Relaxed surfaces of ZnCa5O6 (C2)

Miller indices refer to the conventional cell with roughly a = 10.4 Å, b = 4.8 Å, c = 6.6 Å, beta = 107.9°. A slab's termination, or an adsorbate's site, needn't be the most stable one. Unless it was free, the lattice is the bulk crystal's, which may come from another functional.

A (20-1) slab (15 Ca, 18 O and 3 Zn atoms), relaxed in r2SCAN+rVV10 with the first 12 atoms held:
36
Lattice="4.7563 0 0 2.3781 7.0568 0 0 0 26.8034" pbc="T T F"
Ca 2.371 2.394 12.19
O 4.763 2.393 12.191
O 2.534 4.708 12.179
Zn 4.595 4.708 12.179
Ca 2.371 7.022 12.168
O 4.763 7.023 12.167
O 4.766 4.712 14.378
Ca 2.378 0.005 14.507
O 4.756 0.005 14.507
Ca 4.75 2.371 14.529
Ca 2.372 4.697 14.486
O 2.388 2.356 14.636
Ca 2.381 2.227 7.426
Ca 4.758 4.798 7.432
O 4.781 2.226 7.502
O 2.413 4.901 7.526
O 4.954 7.044 7.56
Zn 6.945 7.03 7.781
O 0.006 0.008 9.824
O 2.38 2.353 9.8
Ca 4.758 2.372 9.822
Ca 2.377 4.698 9.846
O 4.767 4.705 9.91
Ca 4.738 7.04 9.851
Ca 4.75 0.045 16.839
Zn 2.224 2.384 16.843
O 4.904 2.369 16.84
O 2.384 4.666 16.839
Ca 4.749 4.682 16.824
O 2.381 0.014 16.854
O 2.398 2.36 18.95
Ca 4.757 2.36 19.1
Ca 2.382 4.699 19.147
Ca 2.381 0.02 19.151
O 4.759 0.012 19.179
O 4.76 4.705 19.156

A (010) slab (25 Ca, 30 O and 5 Zn atoms), relaxed in r2SCAN+rVV10 with the first 12 atoms held:
60
Lattice="6.6221 0 0 3.2099 9.9252 0 0 0 24.8501" pbc="T T F"
Zn 0 0 12.266
Ca 3.311 0 12.427
O 1.549 1.561 12.438
O 4.984 1.637 12.435
Ca 3.242 3.328 12.421
Ca 6.613 3.315 12.421
O 4.916 4.963 12.428
Ca 3.219 6.611 12.421
Ca 6.59 6.597 12.421
O 4.848 8.288 12.435
O 8.283 8.364 12.438
O 1.605 4.963 12.584
Ca 3.311 0 7.655
O 1.455 1.475 7.726
Ca 6.561 3.249 7.666
Ca 3.261 3.33 7.712
O 4.916 4.963 7.674
Ca 6.571 6.595 7.712
Ca 3.271 6.676 7.666
O 8.377 8.451 7.726
O 4.898 1.682 7.769
O 1.605 4.963 7.753
O 4.934 8.244 7.769
Zn 0 0 7.929
Zn 1.605 4.963 9.868
O 3.311 0 10.028
O 3.219 3.348 10.017
O 6.668 3.392 10.006
O 3.164 6.533 10.006
O 6.613 6.577 10.017
O 0 0 10.11
Ca 4.957 1.648 10.075
Ca 1.619 1.657 10.071
Ca 4.916 4.963 10.055
Ca 4.875 8.277 10.075
Ca 8.213 8.268 10.071
O 0 0 14.814
O 3.311 0 14.789
Ca 1.609 1.645 14.794
Ca 4.973 1.629 14.787
O 3.249 3.315 14.785
O 6.633 3.359 14.803
Zn 1.605 4.963 14.833
Ca 4.916 4.963 14.805
O 3.199 6.567 14.803
O 6.583 6.61 14.785
Ca 4.859 8.297 14.787
Ca 8.223 8.28 14.794
Zn 0 0 16.905
O 1.605 4.963 16.997
O 1.502 1.52 17.127
O 4.92 1.663 17.087
Ca 3.252 3.321 17.101
Ca 6.58 6.604 17.101
O 4.912 8.263 17.087
O 8.33 8.405 17.127
Ca 3.311 0 17.211
Ca 6.57 3.257 17.16
O 4.916 4.963 17.152
Ca 3.262 6.668 17.16
